Relaxed structures from a DFT study of these cases:
- MoO2Cl2 adsorbed on a full inhibitor layer of butanal (bound by butanal → C4H7O* + ½ H2; 3.8 per nm²) on bare Ru(0001)
- the reaction [C4H7O]* + MoO2Cl2 → Cl* + [C4H7O]MoO2Cl* at a full inhibitor layer of butanal (bound by butanal → C4H7O* + ½ H2; 3.8 per nm²) on bare Ru(0001)
- the reaction MoO2Cl2 → MoO2Cl* + Cl* at a full inhibitor layer of butanal (bound by butanal → C4H7O* + ½ H2; 3.8 per nm²) on bare Ru(0001)
- the reaction MoO2Cl2 → MoOCl2* + O* at a full inhibitor layer of butanal (bound by butanal → C4H7O* + ½ H2; 3.8 per nm²) on bare Ru(0001)
- MoO2Cl2 adsorbed on a full inhibitor layer of butanal (bound by butanal → C4H7O* + ½ H2; 3.8 per nm²), less one molecule per cell, on bare Ru(0001)
- the reaction MoO2Cl2 → MoO2Cl* + Cl* at a full inhibitor layer of butanal (bound by butanal → C4H7O* + ½ H2; 3.8 per nm²), less one molecule per cell, on bare Ru(0001)

They can include metastable forms and reference structures, such as a clean host or a free molecule. Learned potentials proposed many of the starting structures, and made any amorphous part.

A slab (C20Cl2H35MoO7Ru100), relaxed in r2SCAN+rVV10 with the first 50 atoms held:
165
Lattice="13.485 0 0 -6.7425 11.6784 0 0 0 25" pbc="T T F"
Ru 0 1.557 6
Ru 2.697 1.557 6
Ru 5.394 1.557 6
Ru 8.091 1.557 6
Ru 10.788 1.557 6
Ru -1.349 3.893 6
Ru 1.348 3.893 6
Ru 4.045 3.893 6
Ru 6.742 3.893 6
Ru 9.439 3.893 6
Ru -2.697 6.229 6
Ru 0 6.229 6
Ru 2.697 6.229 6
Ru 5.394 6.229 6
Ru 8.091 6.229 6
Ru -4.046 8.564 6
Ru -1.349 8.564 6
Ru 1.348 8.564 6
Ru 4.045 8.564 6
Ru 6.742 8.564 6
Ru -5.394 10.9 6
Ru -2.697 10.9 6
Ru 0 10.9 6
Ru 2.697 10.9 6
Ru 5.394 10.9 6
Ru 1.348 0.779 8.126
Ru 4.045 0.779 8.126
Ru 6.742 0.779 8.126
Ru 9.439 0.779 8.126
Ru 12.136 0.779 8.126
Ru 0 3.114 8.126
Ru 2.697 3.114 8.126
Ru 5.394 3.114 8.126
Ru 8.091 3.114 8.126
Ru 10.788 3.114 8.126
Ru -1.349 5.45 8.126
Ru 1.348 5.45 8.126
Ru 4.045 5.45 8.126
Ru 6.742 5.45 8.126
Ru 9.439 5.45 8.126
Ru -2.697 7.786 8.126
Ru 0 7.786 8.126
Ru 2.697 7.786 8.126
Ru 5.394 7.786 8.126
Ru 8.091 7.786 8.126
Ru -4.046 10.121 8.126
Ru -1.349 10.121 8.126
Ru 1.348 10.121 8.126
Ru 4.045 10.121 8.126
Ru 6.742 10.121 8.126
Ru 2.688 1.562 10.243
Ru 8.085 1.561 10.231
Ru 10.8 1.556 10.224
Ru 4.041 3.884 10.248
Ru 6.738 3.884 10.239
Ru 9.439 3.891 10.246
Ru -1.356 8.56 10.241
Ru 1.343 8.558 10.249
Ru 4.045 8.563 10.244
Ru -2.695 10.896 10.24
Ru -0.013 10.91 10.243
Ru 2.7 10.89 10.228
Ru 5.38 10.903 10.246
Ru 5.387 1.546 10.255
Ru -0.005 1.567 10.259
Ru -1.347 3.887 10.269
Ru 1.354 3.89 10.258
Ru -2.71 6.243 10.275
Ru 0.008 6.222 10.254
Ru 2.682 6.233 10.257
Ru 5.407 6.227 10.253
Ru 8.065 6.236 10.26
Ru -4.054 8.547 10.287
Ru 6.747 8.543 10.27
Ru -5.409 10.893 10.263
Ru 9.399 0.734 12.311
Ru 1.345 0.766 12.297
Ru 6.771 0.784 12.291
Ru 12.147 0.787 12.276
Ru 2.768 3.112 12.319
Ru 5.416 3.12 12.276
Ru 8.15 3.106 12.282
Ru 10.743 3.105 12.304
Ru 1.306 5.443 12.324
Ru 4.016 5.45 12.267
Ru 9.467 5.446 12.317
Ru -1.354 5.453 12.271
Ru 0.015 7.786 12.298
Ru 2.701 7.801 12.306
Ru -4.05 10.125 12.288
Ru -1.322 10.142 12.291
Ru 1.358 10.123 12.258
Ru 4.098 10.148 12.286
Ru 6.684 10.156 12.299
Ru 3.99 0.777 12.357
Ru -0.042 3.103 12.388
Ru 6.681 5.401 12.374
Ru -2.64 7.768 12.396
Ru 5.313 7.775 12.41
Ru 8.071 7.864 12.401
O 9.345 2.804 14.105
H 3.002 8.287 14.143
C 2.7 0.502 14.174
C 8.317 0.586 14.24
H 1.649 0.967 14.167
C 4.004 7.725 14.228
H -0.185 8.156 14.2
C -1.238 8.657 14.185
O 4.939 9.976 14.193
H 7.307 1.084 14.282
O 3.347 2.818 14.294
O 0.889 5.252 14.309
H -4.119 9.957 14.289
O -1.232 9.956 14.316
C 9.414 1.492 14.367
O 9.357 5.433 14.386
O 8.133 8.04 14.422
C 3.649 1.541 14.462
C -0.627 3.359 14.543
C 0.646 3.965 14.499
Cl 6.236 4.191 14.518
Mo 7.813 6.257 14.467
C 5.056 8.669 14.463
H 1.225 10.114 14.453
H -1.496 4.021 14.586
H 3.538 5.613 14.556
C -2.266 7.773 14.624
H 12.186 1.303 14.769
H 1.493 3.382 14.864
C -4.034 10.877 14.931
H 10.256 1.171 14.978
H -0.896 6.158 14.957
H -3.145 8.265 15.036
C 1.659 10.97 15.019
H 4.487 1.317 15.131
C 3.871 6.509 15.117
H 5.85 8.414 15.167
H 2.714 10.722 15.169
C -0.776 2.086 15.343
H -3.063 10.748 15.412
H -6.15 10.841 15.397
H 0.216 1.671 15.543
H 4.841 6.26 15.545
C -1.756 6.614 15.453
H -2.518 5.851 15.575
H 1.877 6.997 15.82
C -5.19 10.772 15.918
C 2.862 6.769 16.233
H -0.14 11.263 16.189
C 0.918 11.053 16.35
H -5.165 9.817 16.442
H 10.997 2.786 16.482
C 11.979 2.34 16.66
Cl 7.175 6.439 16.744
H -0.513 7.856 16.746
H -5.135 11.582 16.651
C -1.308 7.11 16.832
H 3.195 7.609 16.849
H 2.761 5.891 16.872
H 0.997 10.114 16.9
H 8.085 0.171 16.965
H 11.842 1.413 17.221
H -0.937 3.034 17.282
H -0.927 6.28 17.431
H -2.139 7.567 17.375

A slab (C20Cl2H35MoO7Ru100), relaxed in r2SCAN+rVV10 with the first 50 atoms held:
165
Lattice="13.485 0 0 -6.7425 11.6784 0 0 0 25" pbc="T T F"
Ru 0 1.557 6
Ru 2.697 1.557 6
Ru 5.394 1.557 6
Ru 8.091 1.557 6
Ru 10.788 1.557 6
Ru -1.349 3.893 6
Ru 1.348 3.893 6
Ru 4.045 3.893 6
Ru 6.742 3.893 6
Ru 9.439 3.893 6
Ru -2.697 6.229 6
Ru 0 6.229 6
Ru 2.697 6.229 6
Ru 5.394 6.229 6
Ru 8.091 6.229 6
Ru -4.046 8.564 6
Ru -1.349 8.564 6
Ru 1.348 8.564 6
Ru 4.045 8.564 6
Ru 6.742 8.564 6
Ru -5.394 10.9 6
Ru -2.697 10.9 6
Ru 0 10.9 6
Ru 2.697 10.9 6
Ru 5.394 10.9 6
Ru 1.348 0.779 8.126
Ru 4.045 0.779 8.126
Ru 6.742 0.779 8.126
Ru 9.439 0.779 8.126
Ru 12.136 0.779 8.126
Ru 0 3.114 8.126
Ru 2.697 3.114 8.126
Ru 5.394 3.114 8.126
Ru 8.091 3.114 8.126
Ru 10.788 3.114 8.126
Ru -1.349 5.45 8.126
Ru 1.348 5.45 8.126
Ru 4.045 5.45 8.126
Ru 6.742 5.45 8.126
Ru 9.439 5.45 8.126
Ru -2.697 7.786 8.126
Ru 0 7.786 8.126
Ru 2.697 7.786 8.126
Ru 5.394 7.786 8.126
Ru 8.091 7.786 8.126
Ru -4.046 10.121 8.126
Ru -1.349 10.121 8.126
Ru 1.348 10.121 8.126
Ru 4.045 10.121 8.126
Ru 6.742 10.121 8.126
Ru 2.682 1.558 10.235
Ru 5.401 1.553 10.246
Ru 10.779 1.557 10.235
Ru 5.397 6.213 10.237
Ru 8.074 6.23 10.232
Ru -1.35 8.556 10.232
Ru 4.038 8.571 10.236
Ru 6.753 8.564 10.24
Ru -2.694 10.883 10.233
Ru -0.01 10.903 10.249
Ru 2.694 10.906 10.234
Ru -0.003 1.557 10.265
Ru 8.095 1.553 10.267
Ru -1.348 3.884 10.264
Ru 1.348 3.896 10.254
Ru 4.043 3.878 10.254
Ru 6.733 3.882 10.291
Ru 9.44 3.879 10.262
Ru -2.707 6.237 10.263
Ru 0.007 6.22 10.259
Ru 2.681 6.232 10.258
Ru -4.053 8.558 10.277
Ru 1.353 8.559 10.26
Ru -5.41 10.896 10.269
Ru 5.378 10.899 10.25
Ru 3.999 0.737 12.327
Ru 1.347 0.768 12.299
Ru 6.747 0.763 12.297
Ru 12.13 0.79 12.284
Ru 2.753 3.113 12.292
Ru 5.325 3.106 12.335
Ru 8.084 3.112 12.325
Ru 10.801 3.116 12.279
Ru -1.373 5.443 12.271
Ru 1.312 5.432 12.342
Ru 4.048 5.449 12.279
Ru 6.742 5.454 12.305
Ru 9.419 5.453 12.292
Ru 0.026 7.778 12.307
Ru 2.709 7.796 12.306
Ru 5.341 7.775 12.326
Ru 8.086 7.759 12.31
Ru -4.072 10.105 12.291
Ru -1.326 10.112 12.298
Ru 1.369 10.122 12.268
Ru 6.681 10.136 12.328
Ru 4.098 10.15 12.296
Ru -0.03 3.089 12.39
Ru -2.678 7.763 12.366
Ru 9.394 0.825 12.462
O 3.892 2.824 14.121
O 5.186 9.906 14.143
C 8.244 0.326 14.239
C 2.856 0.607 14.229
H 1.869 1.147 14.226
C 4.214 7.653 14.217
H -0.256 7.969 14.195
H 3.199 8.157 14.242
C -1.292 8.516 14.159
H 7.145 0.592 14.298
Cl 8.036 6.175 14.286
O -1.245 9.814 14.326
H -4.038 10.073 14.309
C 3.973 1.497 14.374
C 9.087 1.478 14.443
O 0.96 5.139 14.351
H 3.886 5.47 14.36
C 5.3 8.578 14.367
H 1.443 9.824 14.367
O 8.39 2.744 14.511
C 0.739 3.838 14.472
H -1.224 5.89 14.479
C -0.539 3.221 14.551
C -2.382 7.677 14.551
H 12.106 1.233 14.737
H -1.392 3.889 14.664
H 1.602 3.246 14.8
H 4.802 1.194 15.018
C 4.249 6.344 14.968
H 6.152 8.282 14.984
C 1.787 10.706 14.966
C -3.924 10.973 14.979
H -2.877 5.657 15.082
C -2.019 6.33 15.111
H -3.194 8.19 15.065
H 2.871 10.587 15.051
H 9.905 1.439 15.161
H 5.279 6.095 15.219
H 0.252 1.395 15.336
C -0.705 1.915 15.288
H -2.953 10.796 15.445
H -6.036 10.905 15.464
O 6.112 4.072 15.911
H 2.324 6.534 15.94
C -5.07 10.87 15.976
Mo 7.614 3.346 16.158
C 3.368 6.366 16.212
H 0.035 10.721 16.244
C 1.113 10.589 16.33
C -1.45 6.409 16.527
H -0.539 7.012 16.543
H -5.014 9.928 16.525
H 1.714 0.01 16.701
C 12.239 2.121 16.701
H 11.287 2.661 16.688
H 3.433 5.412 16.738
H 1.305 9.603 16.76
H -1.205 5.414 16.904
H 3.696 7.16 16.887
H 1.5 11.347 17.011
O 7.37 1.943 17.063
H 12.082 1.166 17.208
H -2.174 6.863 17.208
H -0.548 2.714 17.297
Cl 9.034 4.667 17.351

A slab (C20Cl2H35MoO7Ru100), relaxed in r2SCAN+rVV10 with the first 50 atoms held:
165
Lattice="13.485 0 0 -6.7425 11.6784 0 0 0 25" pbc="T T F"
Ru 0 1.557 6
Ru 2.697 1.557 6
Ru 5.394 1.557 6
Ru 8.091 1.557 6
Ru 10.788 1.557 6
Ru -1.349 3.893 6
Ru 1.348 3.893 6
Ru 4.045 3.893 6
Ru 6.742 3.893 6
Ru 9.439 3.893 6
Ru -2.697 6.229 6
Ru 0 6.229 6
Ru 2.697 6.229 6
Ru 5.394 6.229 6
Ru 8.091 6.229 6
Ru -4.046 8.564 6
Ru -1.349 8.564 6
Ru 1.348 8.564 6
Ru 4.045 8.564 6
Ru 6.742 8.564 6
Ru -5.394 10.9 6
Ru -2.697 10.9 6
Ru 0 10.9 6
Ru 2.697 10.9 6
Ru 5.394 10.9 6
Ru 1.348 0.779 8.126
Ru 4.045 0.779 8.126
Ru 6.742 0.779 8.126
Ru 9.439 0.779 8.126
Ru 12.136 0.779 8.126
Ru 0 3.114 8.126
Ru 2.697 3.114 8.126
Ru 5.394 3.114 8.126
Ru 8.091 3.114 8.126
Ru 10.788 3.114 8.126
Ru -1.349 5.45 8.126
Ru 1.348 5.45 8.126
Ru 4.045 5.45 8.126
Ru 6.742 5.45 8.126
Ru 9.439 5.45 8.126
Ru -2.697 7.786 8.126
Ru 0 7.786 8.126
Ru 2.697 7.786 8.126
Ru 5.394 7.786 8.126
Ru 8.091 7.786 8.126
Ru -4.046 10.121 8.126
Ru -1.349 10.121 8.126
Ru 1.348 10.121 8.126
Ru 4.045 10.121 8.126
Ru 6.742 10.121 8.126
Ru 2.688 1.568 10.244
Ru 5.387 1.555 10.247
Ru 8.093 1.558 10.242
Ru 10.798 1.554 10.226
Ru 6.74 3.887 10.244
Ru 9.439 3.893 10.243
Ru 0.007 6.223 10.227
Ru -1.354 8.563 10.248
Ru 4.04 8.564 10.243
Ru -2.712 10.907 10.236
Ru -0.006 10.908 10.222
Ru 5.381 10.899 10.248
Ru -0.003 1.551 10.255
Ru -1.345 3.887 10.261
Ru 1.361 3.888 10.255
Ru 4.039 3.882 10.256
Ru -2.697 6.231 10.269
Ru 2.681 6.237 10.251
Ru 5.413 6.22 10.252
Ru 8.065 6.235 10.258
Ru 6.744 8.545 10.266
Ru -4.068 8.554 10.275
Ru 1.337 8.551 10.251
Ru -5.406 10.887 10.266
Ru 2.688 10.886 10.265
Ru 1.346 0.757 12.297
Ru 6.742 0.802 12.261
Ru 12.145 0.779 12.271
Ru 2.748 3.115 12.333
Ru 5.428 3.122 12.282
Ru 8.146 3.097 12.299
Ru 10.732 3.108 12.291
Ru -1.289 5.445 12.295
Ru 9.494 5.447 12.311
Ru 1.294 5.464 12.31
Ru 4.005 5.452 12.269
Ru -2.665 7.809 12.301
Ru 2.698 7.792 12.302
Ru -4.034 10.12 12.288
Ru 1.273 10.127 12.288
Ru 4.091 10.139 12.288
Ru 6.662 10.148 12.316
Ru -1.301 10.183 12.256
Ru 9.401 0.73 12.354
Ru 3.994 0.794 12.374
Ru -0.057 3.065 12.384
Ru 6.704 5.413 12.394
Ru -0.078 7.784 12.401
Ru 5.312 7.762 12.385
Ru 8.078 7.869 12.393
O 9.467 2.932 14.08
O 0.148 5.296 14.063
O 5.112 9.924 14.146
O -0.187 10.083 14.058
C 2.783 0.461 14.181
H 1.685 0.785 14.184
C 4.055 7.718 14.224
H 3.073 8.299 14.167
H -2.231 8.51 14.186
O 3.13 2.838 14.34
H -3.956 9.925 14.332
C 9.696 1.649 14.39
C 0.353 4.011 14.414
H 3.803 5.531 14.405
O 9.53 5.534 14.384
C -1.286 7.923 14.369
O 8.237 8.057 14.41
C 5.158 8.61 14.433
C -0.148 8.774 14.398
C 8.716 0.646 14.498
H 7.67 0.987 14.533
C 3.599 1.607 14.471
Cl 6.332 4.141 14.503
Mo 7.937 6.272 14.463
C -0.688 3.089 14.583
H -1.697 3.505 14.613
H 10.666 1.451 14.842
H 1.338 3.787 14.818
H 2.008 10.206 14.931
C -3.797 10.848 14.948
C 3.943 6.445 15.035
H 12.643 0.969 15.058
H 4.474 1.479 15.117
H 5.95 8.323 15.126
H 0.671 8.501 15.067
H -1.945 6.021 15.179
H -2.76 10.769 15.294
H 1.824 6.541 15.449
C 2.301 11.149 15.392
C -0.441 1.9 15.482
C -1.468 6.942 15.508
H 3.388 11.094 15.51
H 0.638 1.743 15.568
H 4.878 6.266 15.569
H -5.82 10.749 15.703
H -0.489 6.674 15.91
C 2.766 6.484 16
C -4.798 10.731 16.093
H -3.316 7.848 16.202
H 2.744 5.583 16.615
C -2.328 7.594 16.591
H -4.667 9.793 16.633
H 0.527 11.291 16.625
Cl 7.245 6.424 16.724
H 2.843 7.351 16.662
C 1.613 11.287 16.747
H 11.38 2.305 16.83
H -4.676 11.564 16.791
C -1.027 2.134 16.874
H -1.864 8.51 16.969
H 8.642 0.538 17.242
H -0.575 3.014 17.337
H -2.472 6.91 17.43
H 1.877 10.456 17.405
H 12.639 1.274 17.522

A slab (C20H35O5Ru100), relaxed in r2SCAN+rVV10 with the first 50 atoms held:
160
Lattice="13.485 0 0 -6.7425 11.6784 0 0 0 25" pbc="T T F"
Ru 0 1.557 6
Ru 2.697 1.557 6
Ru 5.394 1.557 6
Ru 8.091 1.557 6
Ru 10.788 1.557 6
Ru -1.349 3.893 6
Ru 1.348 3.893 6
Ru 4.045 3.893 6
Ru 6.742 3.893 6
Ru 9.439 3.893 6
Ru -2.697 6.229 6
Ru 0 6.229 6
Ru 2.697 6.229 6
Ru 5.394 6.229 6
Ru 8.091 6.229 6
Ru -4.046 8.564 6
Ru -1.349 8.564 6
Ru 1.348 8.564 6
Ru 4.045 8.564 6
Ru 6.742 8.564 6
Ru -5.394 10.9 6
Ru -2.697 10.9 6
Ru 0 10.9 6
Ru 2.697 10.9 6
Ru 5.394 10.9 6
Ru 1.348 0.779 8.126
Ru 4.045 0.779 8.126
Ru 6.742 0.779 8.126
Ru 9.439 0.779 8.126
Ru 12.136 0.779 8.126
Ru 0 3.114 8.126
Ru 2.697 3.114 8.126
Ru 5.394 3.114 8.126
Ru 8.091 3.114 8.126
Ru 10.788 3.114 8.126
Ru -1.349 5.45 8.126
Ru 1.348 5.45 8.126
Ru 4.045 5.45 8.126
Ru 6.742 5.45 8.126
Ru 9.439 5.45 8.126
Ru -2.697 7.786 8.126
Ru 0 7.786 8.126
Ru 2.697 7.786 8.126
Ru 5.394 7.786 8.126
Ru 8.091 7.786 8.126
Ru -4.046 10.121 8.126
Ru -1.349 10.121 8.126
Ru 1.348 10.121 8.126
Ru 4.045 10.121 8.126
Ru 6.742 10.121 8.126
Ru 2.689 1.561 10.245
Ru 5.394 1.556 10.239
Ru 10.794 1.556 10.232
Ru 9.436 3.887 10.235
Ru 0.006 6.222 10.225
Ru 2.685 6.239 10.248
Ru 5.405 6.213 10.229
Ru -1.354 8.563 10.241
Ru 4.04 8.566 10.242
Ru 6.75 8.554 10.234
Ru -2.709 10.897 10.235
Ru -0.004 10.905 10.228
Ru 5.38 10.892 10.248
Ru -0.002 1.548 10.262
Ru 8.093 1.561 10.252
Ru -1.347 3.886 10.273
Ru 1.361 3.885 10.256
Ru 4.035 3.879 10.258
Ru 6.737 3.888 10.267
Ru -2.695 6.228 10.273
Ru 8.073 6.235 10.252
Ru 1.345 8.547 10.267
Ru -4.061 8.559 10.268
Ru -5.402 10.885 10.272
Ru 2.691 10.888 10.278
Ru 1.35 0.751 12.304
Ru 6.734 0.821 12.277
Ru 12.141 0.775 12.273
Ru 2.758 3.111 12.328
Ru 5.411 3.126 12.284
Ru 8.125 3.147 12.336
Ru 10.716 3.128 12.306
Ru -1.304 5.448 12.304
Ru 4.051 5.439 12.277
Ru 6.768 5.45 12.291
Ru 1.297 5.459 12.308
Ru 9.398 5.49 12.277
Ru -2.706 7.778 12.327
Ru 2.718 7.79 12.314
Ru 8.098 7.757 12.305
Ru -4.064 10.089 12.301
Ru 1.282 10.12 12.303
Ru 4.096 10.129 12.307
Ru 6.674 10.116 12.333
Ru -1.295 10.18 12.265
Ru 9.399 0.75 12.375
Ru 4 0.774 12.373
Ru -0.055 3.063 12.393
Ru 5.367 7.734 12.353
Ru -0.08 7.775 12.39
O 9.424 3.034 14.108
O 0.236 5.302 14.106
H -2.275 8.536 14.141
O 5.269 9.873 14.139
O -0.203 10.012 14.089
C 2.808 0.476 14.192
H 1.728 0.841 14.202
C 4.255 7.64 14.242
O 3.289 2.844 14.323
H 4.056 5.428 14.345
C -1.368 7.882 14.316
H 3.259 8.175 14.262
C 9.682 1.741 14.389
C 0.415 4.007 14.423
C 5.364 8.544 14.382
C -0.196 8.694 14.4
H -4.005 9.948 14.359
C 8.724 0.706 14.495
H 7.671 1.021 14.55
C 3.687 1.584 14.457
C -0.648 3.103 14.587
H -1.645 3.544 14.629
H 10.653 1.564 14.848
H 1.4 3.748 14.812
H 1.999 10.273 14.948
H -2.081 5.941 14.975
C 4.243 6.325 14.994
H 6.209 8.247 15.007
C -3.796 10.867 14.972
H 12.623 0.987 15.052
H 4.556 1.412 15.101
H 0.599 8.384 15.083
H -2.754 10.754 15.291
H 5.24 6.136 15.405
C -1.656 6.856 15.396
H 3.442 11.133 15.42
C 2.35 11.213 15.379
C -0.434 1.904 15.481
H 0.64 1.716 15.564
H 2.175 6.387 15.607
H -5.8 10.824 15.783
H -0.726 6.572 15.891
H -3.599 7.666 15.906
C 3.162 6.283 16.067
C -4.769 10.796 16.146
C -2.647 7.445 16.399
H 3.186 5.334 16.605
H -4.631 9.875 16.713
H 0.671 11.396 16.734
H 11.406 2.349 16.837
H 3.3 7.097 16.785
H -2.268 8.371 16.838
C 1.762 11.375 16.779
H -4.619 11.644 16.819
C -1.006 2.144 16.878
H 8.841 0.628 17.242
H -2.846 6.739 17.208
H -0.525 3.006 17.345
H 2.059 10.547 17.427
H 12.633 1.274 17.519

A slab (C20Cl2H35MoO7Ru100), relaxed in r2SCAN+rVV10 with the first 50 atoms held:
165
Lattice="13.485 0 0 -6.7425 11.6784 0 0 0 25" pbc="T T F"
Ru 0 1.557 6
Ru 2.697 1.557 6
Ru 5.394 1.557 6
Ru 8.091 1.557 6
Ru 10.788 1.557 6
Ru -1.349 3.893 6
Ru 1.348 3.893 6
Ru 4.045 3.893 6
Ru 6.742 3.893 6
Ru 9.439 3.893 6
Ru -2.697 6.229 6
Ru 0 6.229 6
Ru 2.697 6.229 6
Ru 5.394 6.229 6
Ru 8.091 6.229 6
Ru -4.046 8.564 6
Ru -1.349 8.564 6
Ru 1.348 8.564 6
Ru 4.045 8.564 6
Ru 6.742 8.564 6
Ru -5.394 10.9 6
Ru -2.697 10.9 6
Ru 0 10.9 6
Ru 2.697 10.9 6
Ru 5.394 10.9 6
Ru 1.348 0.779 8.126
Ru 4.045 0.779 8.126
Ru 6.742 0.779 8.126
Ru 9.439 0.779 8.126
Ru 12.136 0.779 8.126
Ru 0 3.114 8.126
Ru 2.697 3.114 8.126
Ru 5.394 3.114 8.126
Ru 8.091 3.114 8.126
Ru 10.788 3.114 8.126
Ru -1.349 5.45 8.126
Ru 1.348 5.45 8.126
Ru 4.045 5.45 8.126
Ru 6.742 5.45 8.126
Ru 9.439 5.45 8.126
Ru -2.697 7.786 8.126
Ru 0 7.786 8.126
Ru 2.697 7.786 8.126
Ru 5.394 7.786 8.126
Ru 8.091 7.786 8.126
Ru -4.046 10.121 8.126
Ru -1.349 10.121 8.126
Ru 1.348 10.121 8.126
Ru 4.045 10.121 8.126
Ru 6.742 10.121 8.126
Ru 2.681 1.562 10.23
Ru 5.402 1.551 10.244
Ru 10.796 1.556 10.233
Ru 9.44 3.879 10.214
Ru -2.702 6.226 10.219
Ru 0.011 6.22 10.243
Ru 5.405 6.213 10.249
Ru 4.045 8.568 10.24
Ru 6.749 8.554 10.249
Ru -2.688 10.875 10.237
Ru -0.009 10.894 10.25
Ru 2.693 10.893 10.248
Ru 5.388 10.901 10.246
Ru 8.084 1.549 10.26
Ru -0.006 1.564 10.269
Ru -1.344 3.88 10.274
Ru 1.345 3.89 10.264
Ru 4.043 3.88 10.252
Ru 6.736 3.884 10.298
Ru 2.685 6.232 10.258
Ru 8.074 6.228 10.255
Ru -4.065 8.56 10.28
Ru -1.344 8.574 10.251
Ru 1.343 8.56 10.261
Ru -5.404 10.898 10.264
Ru 3.996 0.739 12.296
Ru 1.345 0.779 12.298
Ru 6.751 0.776 12.285
Ru 12.146 0.795 12.279
Ru 2.758 3.108 12.301
Ru 5.332 3.088 12.331
Ru 8.138 3.094 12.31
Ru 10.715 3.133 12.311
Ru 1.339 5.439 12.327
Ru -1.386 5.469 12.266
Ru 4.035 5.45 12.278
Ru 9.449 5.451 12.294
Ru -2.672 7.779 12.282
Ru -0.016 7.766 12.293
Ru 2.712 7.818 12.312
Ru 5.335 7.76 12.335
Ru -4.051 10.118 12.295
Ru -1.289 10.138 12.348
Ru 1.356 10.113 12.272
Ru 4.101 10.15 12.292
Ru 6.671 10.145 12.319
Ru 9.398 0.731 12.372
Ru -0.026 3.106 12.4
Ru 6.697 5.402 12.364
Ru 8.092 7.832 12.369
O 3.925 2.77 14.131
O 9.44 2.977 14.098
O 5.239 9.901 14.113
C 2.862 0.559 14.205
H 1.881 1.115 14.221
Cl -1.383 7.001 14.221
C 4.175 7.696 14.232
H 3.185 8.26 14.209
H -4.053 9.99 14.248
O 1.141 5.283 14.341
O -1.032 10.529 14.318
C 3.992 1.435 14.356
C 9.709 1.69 14.386
O 6.873 5.257 14.439
Mo 8.479 6.018 14.45
O 8.242 7.789 14.445
C 5.292 8.577 14.381
C 8.752 0.662 14.516
C 0.934 3.999 14.497
H 3.709 5.566 14.459
H 7.705 0.98 14.613
C -0.329 3.368 14.612
H -1.181 4.04 14.726
H 10.687 1.522 14.833
H 1.815 3.408 14.779
H 4.841 1.093 14.949
H 12.581 1.287 14.93
C -3.944 10.902 14.914
C 4.11 6.426 15.047
H 6.141 8.262 14.988
H 0.183 8.994 14.977
H 1.871 10.272 15.12
H 3.48 10.952 15.194
H 5.116 6.13 15.344
C -0.518 9.776 15.284
H -2.986 10.702 15.389
H -6.062 10.914 15.383
C 2.427 11.176 15.385
C -0.4 2.112 15.455
H 0.614 1.745 15.635
H 2.185 6.857 15.945
C -5.103 10.793 15.894
Cl 9.785 5.396 16.229
C 3.198 6.601 16.258
H -5.095 9.814 16.374
C -0.8 9.914 16.591
H 11.385 2.751 16.652
H -5.02 11.563 16.666
C -1.083 2.376 16.795
H 3.146 5.68 16.841
H 3.583 7.397 16.902
H -1.494 10.687 16.916
C 2.221 11.499 16.864
H 7.915 0.038 17.074
H 9.558 0.692 17.152
H 0.574 8.409 17.183
H 12.353 1.466 17.396
H -0.537 3.134 17.361
H -1.698 7.408 17.427
H 2.521 10.656 17.49
C -0.236 8.999 17.627
C -1.294 8.055 18.207
H 0.212 9.58 18.441
H -2.127 8.618 18.635
H -0.874 7.425 18.995
